Relaxed structures from a DFT study of Ta on C's site in SiC (P63mc); 4H polytype, quasi-cubic (k) C site, Ta relaxed off the site

They can include metastable forms, forms that only their symmetry keeps from distorting, and reference structures, such as a clean host or a free molecule. Many lattices were held, and may come from another functional.

A supercell with the defect (35 C, 36 Si and 1 Ta atoms, charge +1), relaxed in r2SCAN:
72
Lattice="9.228 0 0 4.614 7.9917 0 0 0 10.0714" pbc="T T T"
Si 4.6 2.654 0.012
Ta 0.772 0.445 1.565
C 6.181 0.014 1.873
C 4.599 2.653 1.896
C 7.626 2.71 1.865
C 10.77 2.685 1.894
C 6.162 5.243 1.863
C 3.104 5.345 1.874
C 9.242 5.334 1.876
C 7.711 7.981 1.893
Si 6.139 1.772 2.52
Si 4.605 4.428 2.52
Si 7.699 4.443 2.5
Si 10.793 4.474 2.511
Si 9.273 7.107 2.511
Si 12.445 7.184 2.457
Si 3.093 1.783 2.566
Si 9.116 2.165 2.769
Si 6.431 6.807 2.766
C 3.072 1.772 4.442
C 6.159 1.783 4.413
C 4.625 4.44 4.413
C 7.7 4.444 4.396
C 10.781 4.451 4.4
C 9.246 7.108 4.399
C 12.331 7.118 4.392
C 9.229 1.836 4.555
C 6.204 7.072 4.553
Si 0.004 0.001 5.03
Si 4.62 2.666 5.045
Si 9.242 5.334 5.027
Si 12.312 5.345 5.008
Si 10.786 7.987 5.008
Si 3.121 0.001 5.085
Si 1.563 2.7 5.086
Si 7.66 2.697 5.086
Si 6.167 5.282 5.085
C 4.61 2.66 6.931
C 7.669 2.687 6.936
C 6.163 5.296 6.936
C 9.226 5.325 6.915
C 12.286 5.312 6.889
C 10.745 7.981 6.888
C 13.829 7.983 6.925
C 1.54 2.668 6.952
C 7.696 7.989 6.951
Si 1.539 0.887 7.538
Si 7.637 0.905 7.476
Si 4.604 6.159 7.477
Si 10.765 6.213 7.536
Si 4.614 0.887 7.559
Si 6.134 3.54 7.584
Si 3.077 3.55 7.56
Si 9.22 3.556 7.553
Si 7.691 6.205 7.553
C 7.589 0.922 9.34
C 4.594 6.109 9.341
C 1.531 0.882 9.425
C 9.212 3.552 9.443
C 7.683 6.199 9.443
C 10.763 6.212 9.435
C 4.6 0.885 9.45
C 3.068 3.539 9.451
C 6.136 3.541 9.464
Si 13.689 7.902 9.618
Si 10.75 2.689 10.042
Si 7.705 7.962 10.042
Si 7.681 2.66 10.054
Si 6.145 5.318 10.054
Si 9.23 5.327 10.066
Si 12.29 5.31 10.068
Si 10.745 7.987 10.067

A supercell with the defect (127 C, 128 Si and 1 Ta atoms, charge +1), relaxed in r2SCAN:
256
Lattice="12.304 0 0 6.152 10.6556 0 0 0 20.1428" pbc="T T T"
Si 4.603 2.657 0.002
Si 15.371 5.326 0.001
Si 12.299 10.648 0.001
Ta 0.768 0.442 1.558
C 9.258 0.024 1.873
C 4.606 2.659 1.892
C 7.676 2.665 1.886
C 13.84 2.683 1.894
C 10.684 2.758 1.875
C 6.146 5.315 1.886
C 9.219 5.323 1.876
C 12.304 5.341 1.888
C 15.384 5.339 1.889
C 7.73 7.873 1.875
C 4.65 8.005 1.873
C 10.778 7.985 1.888
C 13.863 8.004 1.882
C 9.244 10.645 1.893
C 12.316 10.653 1.889
Si 6.153 1.774 2.523
Si 9.212 1.788 2.523
Si 4.612 4.442 2.523
Si 7.685 4.437 2.52
Si 10.738 4.497 2.519
Si 13.848 4.468 2.529
Si 6.154 7.084 2.523
Si 9.263 7.051 2.519
Si 12.33 7.119 2.521
Si 15.41 7.13 2.515
Si 10.794 9.759 2.529
Si 13.88 9.78 2.515
Si 17.058 9.85 2.46
Si 3.096 1.788 2.568
Si 12.169 2.161 2.766
Si 7.958 9.457 2.767
C 3.078 1.778 4.445
C 6.16 1.782 4.416
C 9.243 1.792 4.42
C 4.623 4.445 4.416
C 7.699 4.445 4.415
C 10.772 4.456 4.42
C 13.861 4.459 4.421
C 6.172 7.11 4.42
C 9.245 7.102 4.42
C 12.324 7.116 4.413
C 15.405 7.122 4.409
C 10.791 9.775 4.421
C 13.87 9.781 4.409
C 16.956 9.79 4.401
C 12.307 1.845 4.559
C 7.751 9.737 4.559
Si 6.18 0.007 5.043
Si 9.259 0.007 5.032
Si 7.696 2.67 5.045
Si 3.095 5.349 5.043
Si 6.16 5.33 5.045
Si 12.316 5.343 5.046
Si 4.635 8.016 5.031
Si 10.784 7.995 5.046
Si 13.864 8.005 5.036
Si 0.014 0.008 5.059
Si 3.125 0.006 5.101
Si 1.567 2.704 5.101
Si 4.629 2.673 5.053
Si 10.739 2.702 5.113
Si 9.231 5.33 5.053
Si 7.709 7.949 5.113
C 0.016 0.009 6.943
C 6.166 0.005 6.928
C 9.243 0.007 6.923
C 4.624 2.67 6.935
C 7.696 2.669 6.93
C 3.088 5.337 6.928
C 6.16 5.33 6.93
C 9.232 5.33 6.937
C 12.312 5.334 6.929
C 4.628 8.002 6.923
C 10.776 7.996 6.929
C 13.854 7.999 6.922
C 3.1 0.01 6.965
C 1.558 2.68 6.964
C 10.76 2.68 6.971
C 7.701 7.978 6.971
Si 1.551 0.896 7.578
Si 4.634 0.896 7.577
Si 7.703 0.891 7.558
Si 10.773 0.89 7.571
Si 3.093 3.565 7.577
Si 6.158 3.555 7.564
Si 9.222 3.559 7.582
Si 12.311 3.563 7.577
Si 4.623 6.225 7.558
Si 7.694 6.206 7.582
Si 10.772 6.219 7.563
Si 13.851 6.223 7.558
Si 6.158 8.884 7.571
Si 9.241 8.88 7.577
Si 12.315 8.884 7.558
Si 15.391 8.886 7.554
C 7.693 0.889 9.45
C 4.617 6.217 9.45
C 13.845 6.217 9.448
C 12.307 8.881 9.448
C 15.383 8.881 9.446
C 1.542 0.89 9.463
C 4.621 0.891 9.461
C 10.768 0.888 9.458
C 3.083 3.556 9.461
C 6.153 3.552 9.454
C 9.224 3.554 9.464
C 12.306 3.555 9.461
C 7.69 6.21 9.464
C 10.767 6.216 9.453
C 6.154 8.881 9.458
C 9.232 8.879 9.461
Si 0.003 0.001 10.077
Si 3.082 0.002 10.079
Si 6.157 0.001 10.075
Si 9.23 0 10.072
Si 1.543 2.668 10.079
Si 4.619 2.666 10.082
Si 7.689 2.664 10.078
Si 10.766 2.666 10.077
Si 3.08 5.332 10.075
Si 6.151 5.326 10.078
Si 9.229 5.328 10.081
Si 12.307 5.332 10.075
Si 4.615 7.993 10.072
Si 7.692 7.991 10.077
Si 10.771 7.992 10.075
Si 13.845 7.993 10.069
C 3.076 0 11.963
C 6.15 -0.001 11.959
C 1.537 2.664 11.963
C 4.613 2.663 11.965
C 7.686 2.662 11.961
C 10.764 2.664 11.96
C 3.074 5.327 11.959
C 6.148 5.325 11.961
C 9.227 5.327 11.961
C 12.304 5.329 11.959
C 7.689 7.99 11.96
C 10.767 7.991 11.959
C 13.84 7.99 11.953
C 16.915 7.989 11.956
C 15.376 10.654 11.956
C 18.454 10.654 11.96
Si 3.075 1.776 12.59
Si 6.15 1.774 12.59
Si 9.224 1.776 12.583
Si 12.303 1.776 12.584
Si 4.611 4.439 12.59
Si 7.688 4.439 12.588
Si 10.766 4.443 12.583
Si 13.841 4.44 12.587
Si 6.15 7.101 12.583
Si 9.23 7.102 12.583
Si 12.304 7.104 12.586
Si 15.375 7.101 12.581
Si 7.689 9.767 12.584
Si 10.765 9.767 12.587
Si 13.837 9.765 12.581
Si 16.914 9.766 12.579
C 3.071 1.773 14.484
C 6.146 1.773 14.483
C 9.221 1.775 14.473
C 12.298 1.774 14.476
C 4.608 4.437 14.483
C 7.686 4.438 14.481
C 10.763 4.445 14.471
C 13.836 4.437 14.48
C 6.147 7.099 14.474
C 9.23 7.1 14.471
C 12.3 7.102 14.479
C 15.368 7.097 14.471
C 7.685 9.764 14.476
C 10.76 9.765 14.48
C 13.829 9.762 14.471
C 16.907 9.762 14.469
Si 4.608 2.661 15.102
Si 7.683 2.661 15.099
Si 10.758 2.672 15.077
Si 13.834 2.661 15.095
Si 6.146 5.323 15.099
Si 9.224 5.326 15.096
Si 12.298 5.327 15.098
Si 15.372 5.323 15.099
Si 7.692 7.981 15.077
Si 10.763 7.988 15.098
Si 13.834 7.988 15.098
Si 16.902 7.981 15.077
Si 15.362 10.648 15.077
Si 18.444 10.649 15.078
Si 9.221 10.65 15.095
Si 12.295 10.651 15.099
C 4.602 2.657 16.993
C 7.678 2.659 16.988
C 10.752 2.681 16.957
C 13.827 2.658 16.988
C 6.142 5.32 16.988
C 9.221 5.324 16.985
C 12.296 5.326 16.988
C 15.366 5.318 16.989
C 7.697 7.971 16.957
C 10.76 7.985 16.988
C 13.832 7.986 16.988
C 16.891 7.97 16.957
C 9.215 10.646 16.988
C 12.288 10.649 16.989
C 15.348 10.643 16.957
C 18.43 10.641 16.979
Si 10.704 0.911 17.531
Si 6.141 8.814 17.531
Si 1.528 0.882 17.587
Si 4.603 0.882 17.616
Si 7.67 0.882 17.613
Si 3.065 3.545 17.616
Si 6.14 3.544 17.621
Si 9.211 3.551 17.61
Si 12.288 3.552 17.605
Si 4.599 6.201 17.613
Si 7.681 6.201 17.61
Si 10.757 6.21 17.617
Si 13.832 6.211 17.619
Si 9.22 8.865 17.605
Si 12.295 8.874 17.619
Si 15.369 8.873 17.606
C 10.664 0.931 19.406
C 6.139 8.768 19.406
C 1.532 0.884 19.486
C 4.605 0.882 19.517
C 7.666 0.883 19.508
C 3.066 3.546 19.517
C 6.136 3.542 19.517
C 9.211 3.55 19.507
C 12.284 3.555 19.507
C 4.598 6.197 19.509
C 7.681 6.201 19.507
C 10.756 6.209 19.515
C 13.834 6.212 19.516
C 9.221 8.86 19.507
C 12.298 8.874 19.516
C 15.379 8.879 19.506
Si 18.301 10.566 19.675
Si 9.2 0.002 20.132
Si 7.677 2.658 20.138
Si 10.748 2.677 20.124
Si 13.824 2.696 20.109
Si 6.141 5.318 20.138
Si 9.219 5.322 20.134
Si 12.296 5.336 20.14
Si 4.601 7.966 20.133
Si 7.692 7.969 20.124
Si 10.769 7.98 20.14
Si 13.843 7.992 20.138
Si 9.247 10.625 20.109

A supercell with the defect (35 C, 36 Si and 1 Ta atoms, charge +1), relaxed in HSE06 with r2SCAN's correction to the forces for the k-mesh:
72
Lattice="9.2062 0 0 4.6031 7.9728 0 0 0 10.0483" pbc="T T T"
Si 4.587 2.648 0.013
Ta 0.781 0.453 1.561
C 6.17 0.014 1.87
C 4.588 2.648 1.893
C 7.611 2.703 1.861
C 10.741 2.678 1.892
C 6.147 5.234 1.859
C 3.098 5.337 1.871
C 9.22 5.323 1.872
C 7.689 7.961 1.891
Si 6.129 1.771 2.516
Si 4.597 4.422 2.515
Si 7.683 4.436 2.492
Si 10.771 4.468 2.506
Si 9.254 7.094 2.505
Si 12.427 7.176 2.45
Si 3.089 1.783 2.563
Si 9.098 2.166 2.77
Si 6.42 6.794 2.766
C 3.072 1.776 4.434
C 6.152 1.787 4.403
C 4.622 4.438 4.403
C 7.69 4.442 4.384
C 10.762 4.448 4.389
C 9.231 7.099 4.388
C 12.31 7.11 4.379
C 6.197 7.063 4.548
C 9.214 1.84 4.551
Si 0.008 0.007 5.02
Si 6.161 0 4.995
Si 4.613 2.665 5.035
Si 9.223 5.327 5.015
Si 12.286 5.338 4.995
Si 3.118 0.007 5.076
Si 1.564 2.7 5.077
Si 7.644 2.697 5.076
Si 6.156 5.274 5.075
C 3.076 0 6.939
C 1.538 2.664 6.94
C 4.6 2.655 6.917
C 7.651 2.684 6.922
C 6.15 5.284 6.922
C 9.205 5.314 6.899
C 12.258 5.3 6.872
C 10.72 7.964 6.871
C 13.797 7.965 6.911
Si 1.532 0.883 7.524
Si 4.602 0.884 7.544
Si 7.617 0.902 7.458
Si 3.068 3.542 7.545
Si 9.197 3.547 7.537
Si 4.591 6.144 7.459
Si 7.671 6.189 7.537
Si 10.738 6.198 7.519
Si 6.118 3.531 7.57
C 7.564 0.917 9.317
C 4.577 6.09 9.318
C 1.518 0.874 9.408
C 4.583 0.88 9.43
C 3.056 3.528 9.431
C 6.116 3.529 9.445
C 9.185 3.54 9.422
C 7.66 6.181 9.422
C 10.732 6.195 9.413
Si 13.652 7.882 9.599
Si 7.661 2.652 10.031
Si 10.722 2.682 10.019
Si 6.127 5.307 10.031
Si 9.205 5.314 10.042
Si 12.259 5.297 10.046
Si 7.684 7.943 10.019
Si 10.717 7.968 10.045

A supercell with the defect (35 C, 36 Si and 1 Ta atoms, charge +1), relaxed in PBEsol with r2SCAN's correction to the forces for the k-mesh:
72
Lattice="9.2371 0 0 4.6185 7.9995 0 0 0 10.0796" pbc="T T T"
Si 4.601 2.656 0.014
Si 12.297 5.313 0
Si 10.75 7.993 -0.001
Ta 0.814 0.471 1.57
C 6.197 0.012 1.877
C 4.602 2.656 1.899
C 7.633 2.708 1.86
C 10.778 2.687 1.897
C 6.164 5.248 1.86
C 9.253 5.341 1.875
C 3.109 5.361 1.879
C 7.716 7.989 1.896
Si 6.149 1.774 2.522
Si 4.61 4.437 2.522
Si 7.712 4.452 2.5
Si 10.807 4.486 2.513
Si 9.287 7.117 2.513
Si 12.49 7.212 2.45
Si 3.1 1.789 2.574
Si 9.128 2.19 2.783
Si 6.457 6.807 2.777
C 3.083 1.783 4.45
C 6.173 1.793 4.416
C 4.637 4.453 4.416
C 7.716 4.457 4.395
C 10.799 4.464 4.403
C 9.262 7.124 4.401
C 12.353 7.136 4.387
C 9.247 1.844 4.568
C 6.216 7.09 4.563
Si 0.008 0.007 5.034
Si 6.183 0 5.008
Si 9.254 5.345 5.03
Si 12.328 5.359 5.009
Si 3.13 0.008 5.093
Si 1.571 2.711 5.095
Si 4.63 2.675 5.051
Si 7.669 2.707 5.091
Si 6.176 5.292 5.09
C 4.614 2.664 6.938
C 7.676 2.692 6.944
C 6.17 5.301 6.944
C 9.235 5.332 6.919
C 12.297 5.318 6.892
C 10.754 7.989 6.891
C 13.841 7.991 6.931
C 3.084 0 6.963
C 1.542 2.671 6.965
Si 7.643 0.902 7.48
Si 4.605 6.167 7.481
Si 10.773 6.219 7.542
Si 1.532 0.884 7.55
Si 4.617 0.887 7.567
Si 6.137 3.542 7.594
Si 3.078 3.553 7.569
Si 9.226 3.559 7.56
Si 7.696 6.209 7.559
C 7.585 0.919 9.346
C 4.589 6.107 9.348
C 1.517 0.873 9.443
C 10.767 6.214 9.442
C 4.596 0.882 9.46
C 3.064 3.537 9.462
C 6.135 3.54 9.475
C 9.212 3.551 9.451
C 7.683 6.199 9.451
Si 13.69 7.904 9.644
Si 7.706 7.967 10.05
Si 7.685 2.658 10.061
Si 10.754 2.69 10.05
Si 6.145 5.324 10.061
Si 9.235 5.331 10.073
